Relaxed structures: Ba3Sc2WO9

One point defect at a time was put into Ba3Sc2WO9: O vacancy (next to 1 W); Ba vacancy (site 1 of 2); H interstitial. The perfect cell has 30 atoms. Its lattice was held, and the atoms relaxed.

Ba3Sc2WO9 (P-3m1), relaxed in r2SCAN+D3(BJ)-ATM:
{"group": "P-3m1", "cell": {"a": 5.809, "c": 7.131}, "sites": [["Ba", "1a", 0, 0, 0], ["Ba", "2d", "1/3", "2/3", 0.3241], ["O", "3e", 0, 0.5, 0], ["O", "6i", 0.1572, 0.3144, 0.6547], ["Sc", "2d", "1/3", "2/3", 0.8427], ["W", "1b", 0, 0, 0.5]]}

A neutral O vacancy (next to 1 W) in Ba3Sc2WO9 (P-3m1), 30-atom cell, spin-polarized, relaxed in r2SCAN:
29
Lattice="5.8232 0 0 -2.9116 5.043 0 0 0 14.2961" pbc="T T T"
O 2.911 0.003 -0.001
O 1.443 2.529 0.045
O 4.364 2.521 -0.001
Sc 2.927 1.672 1.127
Ba 0.005 3.359 2.318
O 1.407 0.744 2.534
O 2.97 3.452 2.534
O 4.3 0.879 2.561
W 5.77 0.03 3.491
O -0.004 1.648 4.66
O 1.483 4.222 4.66
Ba 2.906 1.684 4.827
Sc 0.077 3.317 6.023
O 2.879 0.005 7.111
O 4.347 2.547 7.111
Ba -2.902 5.038 7.063
O 1.446 2.527 7.209
Sc 2.939 1.665 8.257
Ba 0.011 3.356 9.458
O 1.39 0.782 9.63
O 4.465 0.784 9.606
O 2.929 3.448 9.63
W -2.896 5.034 10.706
O 0.006 1.578 11.832
O -1.537 4.25 11.843
O 1.548 4.248 11.832
Ba 2.922 1.675 11.967
Sc 0.006 3.359 13.17
Ba -2.905 5.039 14.256

A neutral O vacancy (next to 1 W) in Ba3Sc2WO9 (P-3m1), 30-atom cell, spin-polarized, relaxed in PBEsol (doubtful):
29
Lattice="5.7864 0 0 -2.8932 5.0112 0 0 0 14.2061" pbc="T T T"
O -1.442 2.503 0.013
O 0.005 5.009 0.013
O 1.432 2.514 0.051
Sc 2.898 1.668 1.106
Ba -0.002 3.342 2.252
O 1.4 0.724 2.514
O 4.283 0.868 2.546
O 2.966 3.436 2.514
W 5.711 0.044 3.468
O 0.015 1.609 4.65
O 1.508 4.194 4.65
Ba 2.871 1.683 4.831
Sc 0.065 3.303 6.005
O 2.848 0.016 7.046
O 4.304 2.537 7.046
Ba -2.888 5.008 7.076
O 1.428 2.516 7.165
Sc 2.915 1.658 8.235
Ba 0.01 3.335 9.412
O 4.428 0.784 9.523
O 1.402 0.782 9.557
O 2.917 3.406 9.557
W -2.877 5.002 10.639
O 0.006 1.586 11.765
O -1.513 4.215 11.784
O 1.522 4.213 11.765
Ba 2.906 1.663 11.878
Sc 0.005 3.338 13.055
Ba -2.882 5.005 14.116

A neutral O vacancy (next to 1 W) in Ba3Sc2WO9 (P-3m1), 30-atom cell, spin-polarized, relaxed in r2SCAN+D3(BJ)-ATM:
29
Lattice="5.8093 0 0 -2.9047 5.031 0 0 0 14.262" pbc="T T T"
O 2.905 0.002 -0.001
O 1.441 2.522 0.045
O 4.355 2.514 -0.001
Sc 2.921 1.668 1.128
Ba 0.007 3.35 2.311
O 1.411 0.741 2.528
O 2.968 3.438 2.528
O 4.295 0.875 2.554
W 5.762 0.027 3.485
O -0.001 1.644 4.65
O 1.481 4.21 4.65
Ba 2.898 1.681 4.818
Sc 0.072 3.312 6.004
Ba -2.898 5.027 7.046
O 2.868 0.008 7.092
O 4.332 2.544 7.092
O 1.437 2.524 7.193
Sc 2.928 1.664 8.239
Ba 0.008 3.349 9.433
O 1.388 0.782 9.605
O 4.452 0.784 9.581
O 2.922 3.438 9.605
W -2.89 5.023 10.681
O 0.006 1.577 11.804
O -1.533 4.239 11.815
O 1.541 4.238 11.804
Ba 2.915 1.671 11.942
Sc 0.006 3.35 13.136
Ba -2.897 5.027 14.225

A neutral Ba vacancy (site 1 of 2) in Ba3Sc2WO9 (P-3m1), 30-atom cell, spin-polarized, relaxed in r2SCAN:
{"group": "P-3m1", "cell": {"a": 5.823, "c": 14.296}, "sites": [["Ba", "1b", 0, 0, 0.5], ["Ba", "2d", "1/3", "2/3", 0.1587], ["Ba", "2d", "1/3", "2/3", 0.6629], ["O", "3e", 0, 0.5, 0], ["O", "3f", 0, 0.5, 0.5], ["O", "6i", 0.1569, 0.3138, 0.3286], ["O", "6i", 0.1603, 0.3205, 0.8234], ["Sc", "2d", "1/3", "2/3", 0.416], ["Sc", "2d", "1/3", "2/3", 0.9196], ["W", "2c", 0, 0, 0.2454]]}

A neutral Ba vacancy (site 1 of 2) in Ba3Sc2WO9 (P-3m1), 30-atom cell, spin-polarized, relaxed in PBEsol:
{"group": "P-3m1", "cell": {"a": 5.786, "c": 14.206}, "sites": [["Ba", "1b", 0, 0, 0.5], ["Ba", "2d", "1/3", "2/3", 0.1575], ["Ba", "2d", "1/3", "2/3", 0.6629], ["O", "3e", 0, 0.5, 0], ["O", "3f", 0, 0.5, 0.5], ["O", "6i", 0.1574, 0.3148, 0.3294], ["O", "6i", 0.1613, 0.3226, 0.8232], ["Sc", "2d", "1/3", "2/3", 0.4159], ["Sc", "2d", "1/3", "2/3", 0.9201], ["W", "2c", 0, 0, 0.2457]]}

A neutral Ba vacancy (site 1 of 2) in Ba3Sc2WO9 (P-3m1), 30-atom cell, spin-polarized, relaxed in r2SCAN+D3(BJ)-ATM:
{"group": "P-3m1", "cell": {"a": 5.809, "c": 14.262}, "sites": [["Ba", "1b", 0, 0, 0.5], ["Ba", "2d", "1/3", "2/3", 0.1587], ["Ba", "2d", "1/3", "2/3", 0.6627], ["O", "3e", 0, 0.5, 0], ["O", "3f", 0, 0.5, 0.5], ["O", "6i", 0.157, 0.3141, 0.3286], ["O", "6i", 0.1605, 0.321, 0.8236], ["Sc", "2d", "1/3", "2/3", 0.4159], ["Sc", "2d", "1/3", "2/3", 0.9194], ["W", "2c", 0, 0, 0.2454]]}

A neutral H interstitial in Ba3Sc2WO9 (P-3m1), 30-atom cell, relaxed in r2SCAN:
31
Lattice="5.8232 0 0 -2.9116 5.043 0 0 0 14.2961" pbc="T T T"
Sc 2.891 1.631 1.087
Ba -0.021 3.308 2.228
O 1.353 0.743 2.425
O 4.417 0.755 2.429
O 2.883 3.382 2.412
W 2.89 4.967 3.502
O -1.525 4.175 4.636
O 1.521 4.194 4.646
O 0.006 1.529 4.671
Ba 2.91 1.635 4.701
Sc -0.05 3.206 5.817
O 2.882 0.011 7.059
O 4.345 2.517 7.093
Ba -2.806 5.041 7.08
O 1.418 2.637 7.17
H 0.605 4.457 7.48
Sc 2.898 1.792 8.317
O 4.411 0.714 9.495
O 1.358 0.77 9.542
Ba -0.054 3.277 9.586
O 2.929 3.398 9.587
W 2.882 5.021 10.68
O -0.06 1.584 11.752
O -1.564 4.243 11.798
O 1.497 4.217 11.773
Ba 2.877 1.64 11.972
Sc -0.028 3.326 13.127
O 1.428 2.458 14.235
O 4.34 2.476 14.247
Ba 2.883 4.999 14.247
O -0.017 4.991 14.261

A neutral H interstitial in Ba3Sc2WO9 (P-3m1), 30-atom cell, relaxed in PBEsol:
31
Lattice="5.7864 0 0 -2.8932 5.0112 0 0 0 14.2061" pbc="T T T"
Sc 2.872 1.62 1.083
Ba -0.02 3.287 2.199
O 1.351 0.743 2.401
O 4.385 0.768 2.424
O 2.856 3.359 2.385
W 2.871 4.934 3.481
O -1.512 4.134 4.597
O 1.503 4.158 4.62
O 0.022 1.509 4.658
Ba 2.892 1.619 4.67
Sc -0.055 3.187 5.775
O 2.848 0.013 7.01
O 4.304 2.498 7.036
Ba -2.793 5.002 7.044
O 1.394 2.679 7.162
H 0.599 4.381 7.402
Sc 2.882 1.773 8.268
O 4.379 0.706 9.422
O 1.353 0.769 9.476
Ba -0.054 3.261 9.527
O 2.93 3.363 9.539
W 2.866 4.991 10.612
O -0.067 1.593 11.676
O -1.543 4.233 11.743
O 1.484 4.191 11.703
Ba 2.861 1.633 11.904
Sc -0.029 3.306 13.036
O 1.421 2.432 14.136
O 4.314 2.464 14.16
O 0.004 4.954 14.183
Ba 2.867 4.97 14.152

A neutral H interstitial in Ba3Sc2WO9 (P-3m1), 30-atom cell, relaxed in r2SCAN+D3(BJ)-ATM:
31
Lattice="5.8093 0 0 -2.9047 5.031 0 0 0 14.262" pbc="T T T"
Sc 2.884 1.627 1.087
Ba -0.021 3.3 2.221
O 1.35 0.741 2.418
O 4.404 0.754 2.422
O 2.875 3.371 2.406
W 2.882 4.956 3.494
O -1.52 4.165 4.626
O 1.516 4.184 4.638
O 0.006 1.527 4.66
Ba 2.902 1.632 4.692
Sc -0.05 3.201 5.801
O 2.876 0.01 7.044
O 4.336 2.51 7.077
Ba -2.8 5.03 7.063
O 1.415 2.635 7.155
H 0.607 4.442 7.459
Sc 2.892 1.785 8.298
O 4.399 0.711 9.47
O 1.356 0.768 9.517
Ba -0.054 3.27 9.56
O 2.922 3.388 9.566
W 2.875 5.009 10.655
O -0.06 1.583 11.723
O 1.492 4.206 11.746
O -1.559 4.233 11.771
Ba 2.87 1.637 11.945
Sc -0.029 3.318 13.094
O 1.424 2.452 14.2
O 4.329 2.47 14.213
O -0.016 4.979 14.227
Ba 2.876 4.987 14.213
